Relaxed surfaces of Cs4CaSH4 (I4/m)

Miller indices refer to the conventional cell with roughly a = 9.8 Å, c = 5.8 Å. A slab's termination, or an adsorbate's site, needn't be the most stable one. Unless it was free, the lattice is the bulk crystal's, which may come from another functional.

A (001) slab (4 Ca, 16 Cs, 16 H and 4 S atoms), relaxed in r2SCAN+rVV10:
40
Lattice="9.8473 0 0 0 9.8473 0 0 0 25.0494" pbc="T T F"
Cs 3.788 1.864 7.931
Cs 7.984 3.788 7.931
Cs 1.864 6.06 7.931
Cs 6.06 7.984 7.931
S 4.924 4.924 8.128
H 7.682 0.782 8.217
H 0.782 2.165 8.217
H 9.065 7.682 8.217
H 2.165 9.065 8.217
Ca 0 0 8.622
H 4.052 2.574 10.924
H 7.273 4.052 10.924
Ca 4.924 4.924 10.881
H 2.574 5.795 10.924
H 5.795 7.273 10.924
Cs 6.721 1.114 11.118
Cs 1.114 3.126 11.118
Cs 8.733 6.721 11.118
Cs 3.126 8.733 11.118
S 0 0 11.33
S 4.924 4.924 13.72
Cs 3.81 1.797 13.931
Cs 8.05 3.81 13.931
Cs 1.797 6.038 13.931
Cs 6.038 8.05 13.931
H 7.498 0.871 14.125
H 0.871 2.35 14.125
H 8.976 7.498 14.125
H 2.35 8.976 14.125
Ca 0 0 14.169
Ca 4.924 4.924 16.427
H 4.141 2.758 16.832
H 7.089 4.141 16.832
H 2.758 5.706 16.832
H 5.706 7.089 16.832
S 0 0 16.921
Cs 6.787 1.136 17.119
Cs 1.136 3.06 17.119
Cs 8.711 6.787 17.119
Cs 3.06 8.711 17.119

A (310) slab (4 Ca, 16 Cs, 16 H and 4 S atoms), relaxed in r2SCAN+rVV10:
40
Lattice="5.7796 0 0 2.8898 15.5699 0 0 0 27.0984" pbc="T T F"
Cs 2.89 6.099 7.717
H 2.89 9.13 8.515
Cs 2.89 12.282 8.569
H 5.78 5.561 8.727
Cs 5.78 15.541 8.705
H 5.78 0.933 8.879
Cs 5.78 9.252 9.04
S 2.89 3.228 9.166
Ca 5.78 3.228 9.289
H 5.78 12.259 9.364
H 5.78 3.23 11.592
H 5.78 14.782 11.656
Cs 5.78 0.106 11.814
S 2.89 12.379 11.804
Ca 5.78 12.394 11.789
H 5.78 9.913 11.909
Cs 5.78 6.241 11.956
Cs 2.89 9.081 12.044
Cs 2.89 3.279 12.429
H 2.89 6.17 12.966
H 5.78 12.514 14.132
Cs 5.78 15.405 14.669
Cs 5.78 9.603 15.055
Cs 2.89 12.443 15.143
H 2.89 8.771 15.19
Cs 5.78 3.008 15.284
Ca 2.89 6.29 15.309
S 5.78 6.305 15.295
H 2.89 3.902 15.443
H 2.89 15.454 15.507
H 2.89 6.425 17.734
Ca 2.89 15.456 17.81
S 5.78 15.456 17.932
Cs 2.89 9.432 18.059
H 5.78 2.181 18.219
Cs 2.89 3.143 18.393
H 2.89 13.123 18.371
Cs 5.78 6.402 18.53
H 5.78 9.554 18.583
Cs 5.78 12.584 19.381

A (110) slab (2 Ca, 8 Cs, 8 H and 2 S atoms), relaxed in r2SCAN+rVV10:
20
Lattice="5.7796 0 0 2.8898 6.9631 0 0 0 29.2608" pbc="T T F"
Cs 5.78 1.656 8.407
H 2.89 1.029 8.952
Cs 2.89 4.04 9.728
H 5.78 4.669 10.165
Ca 5.78 6.939 11.099
S 5.78 0.028 11.156
H 2.89 2.202 12.146
Cs 5.78 2.945 12.647
H 5.78 5.955 13.344
Cs 2.89 5.547 14.108
Cs 2.89 1.416 15.153
H 5.78 1.008 15.917
Cs 5.78 4.018 16.614
H 2.89 4.761 17.114
S 5.78 6.935 18.105
Ca 5.78 0.024 18.161
H 5.78 2.294 19.096
Cs 2.89 2.923 19.532
H 2.89 5.934 20.309
Cs 5.78 5.307 20.853

A (100) slab (3 Ca, 12 Cs, 12 H and 3 S atoms), relaxed in r2SCAN+rVV10 with the first 10 atoms held:
30
Lattice="5.7796 0 0 0 9.8473 0 0 0 30.4117" pbc="T T F"
Cs 2.89 8.768 13.114
H 2.89 5.777 13.567
H 0 8.994 13.946
Cs 0 6.003 14.4
Cs 2.89 3.105 15.139
H 0 2.272 15.365
Ca 0 0 16.218
S 2.89 0 16.218
H 0 7.575 17.072
Cs 2.89 6.742 17.298
Cs 0 3.755 8.248
H 2.89 4.032 9.047
H 0 0.892 9.079
Cs 2.89 1.117 9.598
Cs 0 7.736 9.625
H 2.89 7.292 10.379
S 0 4.934 11.284
Ca 2.89 4.981 11.263
H 2.89 2.654 12.088
Cs 0 1.811 12.405
Cs 0 3.754 17.995
H 0 0.818 18.473
H 2.89 4.013 18.773
Cs 2.89 1.007 19.4
Cs 0 8.037 20.131
H 2.89 7.132 20.337
Ca 2.89 4.86 20.898
S 0 4.909 21.087
H 2.89 2.852 22.119
Cs 0 2.377 22.94

A (130) slab (4 Ca, 16 Cs, 16 H and 4 S atoms), relaxed in r2SCAN+rVV10 with the first 16 atoms held:
40
Lattice="5.7796 0 0 2.8898 15.5699 0 0 0 30.332" pbc="T T F"
H 2.89 4.642 12.68
Cs 5.78 0.51 12.8
Cs 5.78 5.12 13.398
S 2.89 9.342 13.908
Ca 5.78 9.342 13.908
Cs 5.78 13.564 14.418
Cs 2.89 2.604 15.016
H 2.89 14.042 15.136
H 5.78 7.456 15.436
H 5.78 1.886 15.494
H 5.78 10.87 15.794
Cs 2.89 6.738 15.914
Cs 2.89 11.348 16.512
Ca 0 0 17.022
S 2.89 0 17.022
Cs 5.78 4.222 17.532
Cs 5.78 1.137 8.223
H 2.89 1.484 9.007
Cs 5.78 5.82 9.002
H 2.89 5.01 9.256
H 2.89 14.169 9.946
Cs 5.78 14.477 10.39
Ca 2.89 3.112 10.732
S 5.78 3.159 10.769
Cs 2.89 7.272 11.353
Cs 2.89 11.457 11.45
H 5.78 7.793 11.939
H 2.89 1.203 12.276
H 5.78 11.28 12.325
H 2.89 4.661 18.194
Cs 5.78 8.856 18.186
H 2.89 13.683 18.504
H 2.89 8.065 18.65
H 5.78 1.573 18.878
Cs 5.78 13.038 18.94
Cs 2.89 1.983 19.678
Ca 2.89 6.126 19.96
S 5.78 6.25 20.137
H 2.89 4.505 21.651
Cs 5.78 4.069 22.401

A (120) slab (5 Ca, 20 Cs, 20 H and 5 S atoms), relaxed in r2SCAN+rVV10 with the first 26 atoms held:
50
Lattice="5.7796 0 0 0 22.0191 0 0 0 29.8961" pbc="T T F"
Cs 0 17.708 12.594
Ca 0 8.808 12.746
S 2.89 8.808 12.746
Cs 0 13.059 12.654
Cs 0 4.556 12.838
Cs 0 21.927 12.898
H 2.89 17.064 13.168
H 2.89 13.634 13.297
H 0 10.587 14.397
H 0 7.157 14.526
Cs 2.89 2.294 14.796
S 0 15.413 14.948
Ca 2.89 15.413 14.948
Cs 2.89 19.665 14.856
Cs 2.89 11.162 15.04
Cs 2.89 6.514 15.1
H 0 1.651 15.37
H 0 20.239 15.499
H 2.89 17.193 16.599
H 2.89 13.763 16.728
Cs 0 8.9 16.998
Ca 0 0 17.15
S 2.89 0 17.15
Cs 0 4.252 17.058
Cs 0 17.768 17.242
Cs 0 13.119 17.302
Cs 0 3.996 7.994
H 2.89 3.685 8.799
Cs 2.89 6.49 10.39
S 0 2.169 10.55
Cs 2.89 11.188 10.619
Ca 2.89 2.323 10.706
H 0 10.476 11.011
H 0 6.986 11.147
H 2.89 4.024 12.241
H 2.89 0.585 12.281
H 2.89 8.318 17.612
H 2.89 4.825 17.718
H 0 1.846 18.82
H 0 20.366 18.883
Cs 2.89 10.79 19.275
Cs 2.89 19.619 19.263
S 0 6.585 19.368
Ca 2.89 6.6 19.412
Cs 2.89 2.302 19.453
H 0 11.138 19.68
H 2.89 8.42 20.933
H 2.89 4.92 21.119
Cs 0 4.148 21.445
Cs 0 8.852 21.692
